Relaxed structures from a DFT study of Cu substituting for Co at the Σ5 (310)[001] symmetric tilt grain boundary in fluorite CoSi2

They can include metastable forms and reference structures, such as a clean host or a free molecule. Learned potentials proposed many of the starting structures, and made any amorphous part.

A slab (57 Co, 1 Cu and 116 Si atoms, net moment 2.6 μB), relaxed in r2SCAN with the first 30 atoms held:
174
Lattice="10.6311 0 0 0 8.4046 0 0 0 37.41" pbc="T T F"
Co 8.067 4.074 16.045
Si 1.344 8.139 16.164
Si 9.346 8.125 16.172
Si 1.404 2.187 16.713
Si 9.239 2.201 16.705
Co 5.44 6.574 16.734
Si 6.723 2.365 16.77
Si 3.931 2.54 16.78
Co 0.066 6.302 16.896
Co 10.599 3.744 17.556
Si 6.369 4.648 17.812
Co 4.032 4.795 17.834
Si 8.862 5.316 17.937
Co 2.718 0.79 18.036
Si 1.79 5.16 17.973
Si 3.649 7.077 18.015
Si 7.239 7.159 17.986
Co 8.003 0.861 18.071
Si 0.05 6.97 18.975
Si 9.291 2.719 19.149
Si 6.713 2.516 19.182
Si 1.285 2.681 19.154
Si 3.923 2.696 19.159
Co 5.461 6.512 19.225
Co 7.825 4.416 19.842
Si 6.624 0.042 19.986
Si 4.031 0.055 19.976
Si 9.226 0.244 19.969
Si 1.411 0.268 19.961
Co 2.617 4.339 19.97
Si 10.623 1.452 6.503
Co 5.286 1.533 6.809
Si 9.37 5.75 6.824
Si 1.226 5.724 6.862
Si 3.935 5.681 6.882
Co 2.613 4.083 7.545
Co 7.977 4.1 7.561
Si 1.392 8.198 7.587
Si 9.22 8.179 7.566
Si 3.965 8.306 7.597
Si 6.633 8.349 7.654
Co 5.323 6.604 8.299
Si 1.3 2.383 8.418
Si 3.968 2.435 8.4
Si 6.642 2.422 8.401
Si 9.283 2.43 8.398
Co -0.001 6.637 8.54
Si 3.978 4.898 9.248
Si 6.645 4.932 9.205
Si 9.268 4.924 9.246
Co 2.662 0.712 9.265
Co 7.988 0.727 9.275
Si 1.341 4.91 9.27
Co 5.308 3.253 10.104
Co 10.616 3.251 10.077
Si 4.024 7.426 10.056
Si 6.633 7.428 10.064
Si 1.349 7.46 10.143
Si 9.289 7.468 10.153
Si 1.318 1.562 10.93
Si 3.993 1.557 10.922
Si 6.641 1.575 10.928
Si 9.313 1.562 10.945
Co 2.695 5.77 10.935
Co 7.941 5.765 10.936
Si 1.345 4.071 11.759
Si 3.99 4.078 11.795
Si 6.628 4.087 11.775
Si 9.277 4.071 11.752
Co 0.015 8.284 11.82
Co 5.321 8.269 11.762
Co 2.665 2.381 12.606
Co 7.961 2.402 12.621
Si 1.354 6.593 12.634
Si 9.294 6.599 12.62
Si 3.992 6.599 12.668
Si 6.652 6.604 12.656
Si 9.287 0.722 13.433
Co 10.615 4.896 13.412
Si 1.37 0.693 13.461
Si 4.013 0.725 13.472
Si 6.625 0.729 13.463
Co 5.31 4.906 13.506
Si 1.278 3.176 14.248
Si 9.323 3.198 14.279
Si 3.928 3.255 14.291
Si 6.682 3.259 14.304
Co 8.011 7.484 14.347
Co 2.678 7.458 14.372
Si 6.72 5.722 15.085
Si 9.32 5.747 15.105
Si 1.323 5.762 15.054
Co 10.624 1.396 15.155
Co 5.31 1.634 15.222
Si 3.959 5.67 15.24
Si 6.65 8.329 15.946
Co 2.46 4.046 15.96
Si 4.025 8.332 15.982
Co 5.304 1.787 20.725
Co 10.596 1.866 20.808
Si 1.343 6.003 20.833
Si 9.253 6.01 20.799
Si 3.959 5.982 20.88
Si 6.674 6.019 21.013
Si 9.229 3.545 21.624
Co 2.646 7.729 21.643
Si 1.322 3.53 21.665
Si 3.978 3.489 21.665
Si 6.601 3.497 21.657
Co 7.991 7.737 21.681
Si 1.311 1.006 22.491
Si 3.984 0.998 22.503
Si 6.615 0.994 22.508
Si 9.294 1.022 22.51
Co 10.589 5.203 22.47
Co 5.29 5.163 22.562
Co 2.651 2.677 23.331
Co 7.937 2.69 23.321
Si 1.321 6.87 23.339
Si 3.962 6.875 23.352
Si 6.623 6.886 23.38
Si 9.283 6.88 23.368
Co 5.294 0.157 24.198
Co 10.624 0.161 24.162
Si 3.96 4.337 24.221
Si 6.622 4.342 24.228
Si 1.302 4.362 24.176
Si 9.28 4.357 24.178
Si 1.315 1.844 24.999
Si 9.273 1.842 25.006
Si 3.985 1.859 25.031
Si 6.613 1.857 25.035
Co 7.933 6.032 25.05
Co 2.652 6.027 25.053
Si 1.367 7.768 25.812
Si 9.243 7.755 25.814
Co 10.614 3.504 25.882
Co 5.295 3.554 25.937
Si 3.976 7.721 25.893
Si 6.587 7.703 25.911
Co 2.658 1.036 26.703
Co 7.926 0.997 26.698
Si 1.308 5.203 26.712
Si 9.293 5.202 26.676
Si 3.909 5.194 26.782
Si 6.667 5.194 26.77
Co -0.001 6.964 27.398
Si 9.295 2.634 27.546
Si 1.278 2.651 27.561
Si 3.97 2.702 27.576
Si 6.65 2.713 27.602
Co 5.249 6.854 27.674
Si 1.273 0.2 28.341
Si 3.946 0.212 28.404
Si 6.649 0.154 28.407
Si 9.256 0.168 28.396
Co 2.506 4.342 28.538
Co 8.11 4.359 28.461
Si 9.404 6.141 29.028
Si 6.644 6.026 29.192
Si 1.235 6.131 29.168
Co 5.325 1.826 29.315
Co 10.579 1.832 29.294
Si 3.799 6.14 29.265
Si 4.101 3.599 29.966
Co 10.547 4.309 30.036
Co 2.526 7.824 30.048
Co 7.986 7.566 30.083
Si 1.741 2.878 30.17
Si 8.724 2.886 30.159
Cu 6.456 3.807 30.215
Si 7.014 1.129 30.661
Si 3.649 1.227 30.719
Si 8.291 5.254 30.957

A slab (57 Co, 1 Cu and 116 Si atoms, net moment 0.9 μB), relaxed in r2SCAN with the first 30 atoms held:
174
Lattice="10.6311 0 0 0 8.4046 0 0 0 37.41" pbc="T T F"
Co 8.067 4.074 16.045
Si 1.344 8.139 16.164
Si 9.346 8.125 16.172
Si 1.404 2.187 16.713
Si 9.239 2.201 16.705
Co 5.44 6.574 16.734
Si 6.723 2.365 16.77
Si 3.931 2.54 16.78
Co 0.066 6.302 16.896
Co 10.599 3.744 17.556
Si 6.369 4.648 17.812
Co 4.032 4.795 17.834
Si 8.862 5.316 17.937
Co 2.718 0.79 18.036
Si 1.79 5.16 17.973
Si 3.649 7.077 18.015
Si 7.239 7.159 17.986
Co 8.003 0.861 18.071
Si 0.05 6.97 18.975
Si 9.291 2.719 19.149
Si 6.713 2.516 19.182
Si 1.285 2.681 19.154
Si 3.923 2.696 19.159
Co 5.461 6.512 19.225
Co 7.825 4.416 19.842
Si 6.624 0.042 19.986
Si 4.031 0.055 19.976
Si 9.226 0.244 19.969
Si 1.411 0.268 19.961
Co 2.617 4.339 19.97
Si 10.593 1.445 6.48
Si 9.349 5.688 6.836
Si 3.803 5.881 6.81
Si 1.22 5.729 6.864
Cu 5.306 4.092 7.374
Co 2.669 4.129 7.588
Co 7.931 4.083 7.596
Si 1.312 8.176 7.579
Si 4.082 8.181 7.62
Si 9.201 8.168 7.554
Si 6.651 8.229 7.688
Si 1.298 2.408 8.379
Si 3.927 2.432 8.406
Si 6.65 2.364 8.356
Si 9.284 2.428 8.406
Co 5.373 6.482 8.37
Co 10.582 6.626 8.54
Co 2.719 0.685 9.123
Co 7.949 0.731 9.262
Si 1.322 4.921 9.283
Si 3.925 4.935 9.33
Si 6.722 4.913 9.304
Si 9.281 4.895 9.264
Co 0.007 3.225 10.074
Co 5.297 3.242 10.06
Si 4.032 7.409 10.075
Si 6.648 7.412 10.108
Si 1.353 7.465 10.111
Si 9.275 7.481 10.154
Si 1.358 1.541 10.873
Si 3.987 1.541 10.904
Si 6.63 1.579 10.942
Si 9.306 1.562 10.931
Co 2.666 5.794 10.963
Co 7.982 5.765 10.976
Si 1.34 4.072 11.764
Si 3.986 4.076 11.784
Si 6.63 4.076 11.774
Si 9.302 4.055 11.762
Co 0.03 8.297 11.785
Co 5.316 8.272 11.77
Co 2.667 2.369 12.581
Co 7.959 2.397 12.617
Si 9.321 6.614 12.638
Si 1.342 6.603 12.65
Si 3.989 6.599 12.681
Si 6.655 6.604 12.665
Si 9.299 0.72 13.422
Co 10.621 4.894 13.43
Si 1.367 0.69 13.454
Si 4.013 0.726 13.476
Si 6.625 0.729 13.467
Co 5.31 4.894 13.491
Si 1.286 3.165 14.239
Si 3.923 3.249 14.283
Si 9.322 3.193 14.277
Si 6.686 3.258 14.306
Co 8.016 7.488 14.348
Co 2.678 7.464 14.378
Si 6.715 5.721 15.081
Si 9.317 5.747 15.11
Si 1.333 5.764 15.062
Co 10.624 1.396 15.155
Co 5.31 1.636 15.222
Si 3.964 5.671 15.232
Si 6.649 8.329 15.946
Co 2.464 4.042 15.954
Si 4.027 8.333 15.985
Co 5.304 1.787 20.725
Co 10.595 1.866 20.807
Si 1.343 6.003 20.831
Si 9.252 6.01 20.798
Si 3.96 5.982 20.88
Si 6.673 6.018 21.014
Si 9.229 3.545 21.624
Co 2.645 7.728 21.644
Si 1.321 3.53 21.663
Si 3.978 3.489 21.664
Si 6.601 3.497 21.659
Co 7.99 7.737 21.681
Si 1.309 1.005 22.491
Si 3.985 0.997 22.503
Si 6.614 0.993 22.511
Si 9.291 1.024 22.508
Co 10.588 5.203 22.469
Co 5.29 5.163 22.565
Co 2.651 2.677 23.328
Co 7.937 2.689 23.323
Si 1.319 6.87 23.339
Si 3.961 6.873 23.354
Si 6.623 6.886 23.379
Si 9.28 6.877 23.367
Co 5.293 0.154 24.202
Co 10.616 0.159 24.159
Si 3.959 4.335 24.22
Si 6.621 4.341 24.231
Si 1.303 4.363 24.171
Si 9.281 4.356 24.18
Si 1.31 1.843 24.989
Si 9.273 1.843 25.01
Si 3.982 1.856 25.027
Si 6.615 1.854 25.036
Co 7.934 6.031 25.048
Co 2.648 6.024 25.055
Si 1.357 7.762 25.808
Si 9.239 7.757 25.817
Co 5.294 3.547 25.936
Co 10.622 3.508 25.879
Si 3.973 7.72 25.892
Si 6.587 7.698 25.916
Co 2.644 1.032 26.689
Co 7.925 0.999 26.707
Si 1.308 5.204 26.722
Si 9.295 5.204 26.677
Si 3.903 5.182 26.776
Si 6.67 5.193 26.771
Co 10.626 6.971 27.404
Si 9.303 2.638 27.535
Si 1.285 2.66 27.563
Si 3.955 2.694 27.564
Si 6.65 2.715 27.611
Co 5.243 6.834 27.667
Si 1.266 0.21 28.345
Si 6.637 0.119 28.397
Si 3.932 0.202 28.386
Si 9.239 0.172 28.419
Co 8.12 4.362 28.449
Co 2.524 4.349 28.565
Si 9.393 6.151 29.03
Si 1.229 6.142 29.167
Co 5.305 1.802 29.27
Co 10.578 1.845 29.3
Si 6.543 5.894 29.252
Si 3.79 6.161 29.254
Si 4.2 3.629 29.944
Co 10.581 4.326 30.05
Co 2.517 7.827 30.049
Si 8.759 2.902 30.141
Co 7.922 7.539 30.075
Si 1.772 2.871 30.151
Co 6.561 3.641 30.224
Si 6.991 1.157 30.644
Si 3.636 1.241 30.691
Si 8.255 5.232 30.916

A slab (58 Co and 116 Si atoms, net moment 1.7 μB), relaxed in r2SCAN with the first 30 atoms held:
174
Lattice="10.6311 0 0 0 8.4046 0 0 0 37.41" pbc="T T F"
Co 8.067 4.074 16.045
Si 1.344 8.139 16.164
Si 9.346 8.125 16.172
Si 1.404 2.187 16.713
Si 9.239 2.201 16.705
Co 5.44 6.574 16.734
Si 6.723 2.365 16.77
Si 3.931 2.54 16.78
Co 0.066 6.302 16.896
Co 10.599 3.744 17.556
Si 6.369 4.648 17.812
Co 4.032 4.795 17.834
Si 8.862 5.316 17.937
Co 2.718 0.79 18.036
Si 1.79 5.16 17.973
Si 3.649 7.077 18.015
Si 7.239 7.159 17.986
Co 8.003 0.861 18.071
Si 0.05 6.97 18.975
Si 9.291 2.719 19.149
Si 6.713 2.516 19.182
Si 1.285 2.681 19.154
Si 3.923 2.696 19.159
Co 5.461 6.512 19.225
Co 7.825 4.416 19.842
Si 6.624 0.042 19.986
Si 4.031 0.055 19.976
Si 9.226 0.244 19.969
Si 1.411 0.268 19.961
Co 2.617 4.339 19.97
Si 10.591 1.425 6.471
Si 9.388 5.687 6.821
Si 3.928 5.763 6.796
Si 1.23 5.732 6.869
Co 2.645 4.13 7.599
Co 7.967 4.084 7.584
Si 4.042 8.131 7.611
Si 1.321 8.167 7.564
Si 9.205 8.15 7.557
Co 5.276 4.074 7.667
Si 6.633 8.25 7.683
Si 1.297 2.409 8.373
Si 3.938 2.417 8.365
Si 6.65 2.372 8.36
Si 9.303 2.429 8.388
Co 5.378 6.521 8.395
Co 10.595 6.629 8.56
Co 2.724 0.69 9.114
Co 7.952 0.743 9.248
Si 1.32 4.918 9.285
Si 3.916 4.931 9.332
Si 6.736 4.926 9.266
Si 9.293 4.892 9.259
Co 0.008 3.218 10.076
Co 5.306 3.248 10.069
Si 4.033 7.42 10.081
Si 6.649 7.435 10.113
Si 1.366 7.472 10.113
Si 9.275 7.491 10.152
Si 1.362 1.538 10.87
Si 3.994 1.551 10.899
Si 6.63 1.583 10.944
Si 9.308 1.56 10.931
Co 2.675 5.792 10.965
Co 7.975 5.767 10.96
Si 1.341 4.072 11.764
Si 3.993 4.069 11.788
Si 6.631 4.077 11.771
Si 9.3 4.056 11.755
Co 0.032 8.295 11.785
Co 5.315 8.279 11.779
Co 2.664 2.367 12.581
Co 7.963 2.397 12.617
Si 1.343 6.602 12.649
Si 9.316 6.613 12.631
Si 3.994 6.601 12.686
Si 6.655 6.606 12.661
Si 9.302 0.719 13.42
Co 10.618 4.896 13.422
Si 1.366 0.69 13.455
Si 4.011 0.728 13.479
Si 6.628 0.732 13.471
Co 5.312 4.895 13.494
Si 1.284 3.167 14.238
Si 3.923 3.249 14.282
Si 9.323 3.194 14.277
Si 6.689 3.258 14.305
Co 8.018 7.488 14.344
Co 2.676 7.462 14.377
Si 6.719 5.723 15.081
Si 9.319 5.746 15.108
Si 1.328 5.762 15.059
Co 10.624 1.397 15.156
Co 5.31 1.637 15.223
Si 3.963 5.67 15.233
Si 6.65 8.328 15.945
Co 2.463 4.043 15.954
Si 4.027 8.332 15.984
Co 5.304 1.787 20.726
Co 10.595 1.866 20.807
Si 1.343 6.003 20.831
Si 9.252 6.01 20.798
Si 3.96 5.981 20.881
Si 6.672 6.018 21.014
Si 9.229 3.545 21.624
Co 2.645 7.728 21.644
Si 1.321 3.53 21.663
Si 3.979 3.489 21.664
Si 6.601 3.497 21.659
Co 7.99 7.737 21.681
Si 1.309 1.005 22.491
Si 3.985 0.997 22.503
Si 6.614 0.993 22.511
Si 9.291 1.024 22.508
Co 10.588 5.203 22.469
Co 5.29 5.163 22.566
Co 2.651 2.676 23.328
Co 7.937 2.689 23.323
Si 1.318 6.87 23.339
Si 3.961 6.874 23.354
Si 6.624 6.886 23.379
Si 9.28 6.877 23.367
Co 5.294 0.154 24.202
Co 10.616 0.159 24.159
Si 3.959 4.334 24.221
Si 6.621 4.341 24.232
Si 1.303 4.363 24.171
Si 9.281 4.356 24.179
Si 1.31 1.842 24.99
Si 9.272 1.843 25.011
Si 3.981 1.856 25.027
Si 6.615 1.854 25.037
Co 7.934 6.031 25.048
Co 2.648 6.024 25.054
Si 1.357 7.762 25.808
Si 9.239 7.757 25.817
Co 5.295 3.547 25.937
Co 10.622 3.508 25.879
Si 3.973 7.719 25.891
Si 6.587 7.698 25.916
Co 2.643 1.031 26.69
Co 7.925 0.999 26.708
Si 1.307 5.206 26.721
Si 9.296 5.205 26.677
Si 3.903 5.182 26.775
Si 6.671 5.193 26.771
Co 10.626 6.973 27.406
Si 9.303 2.639 27.534
Si 1.286 2.66 27.563
Si 3.954 2.694 27.563
Si 6.649 2.715 27.613
Co 5.243 6.833 27.666
Si 1.267 0.211 28.349
Si 6.636 0.118 28.397
Si 3.931 0.199 28.386
Si 9.239 0.173 28.422
Co 8.121 4.362 28.448
Co 2.524 4.351 28.562
Si 9.393 6.152 29.031
Si 1.229 6.142 29.167
Co 5.301 1.8 29.271
Co 10.578 1.848 29.299
Si 6.541 5.892 29.251
Si 3.792 6.159 29.255
Si 4.198 3.628 29.943
Co 10.577 4.328 30.05
Si 8.757 2.901 30.141
Co 7.92 7.537 30.075
Co 2.518 7.822 30.052
Si 1.769 2.877 30.151
Co 6.559 3.637 30.223
Si 6.987 1.155 30.645
Si 3.63 1.242 30.69
Si 8.252 5.231 30.914
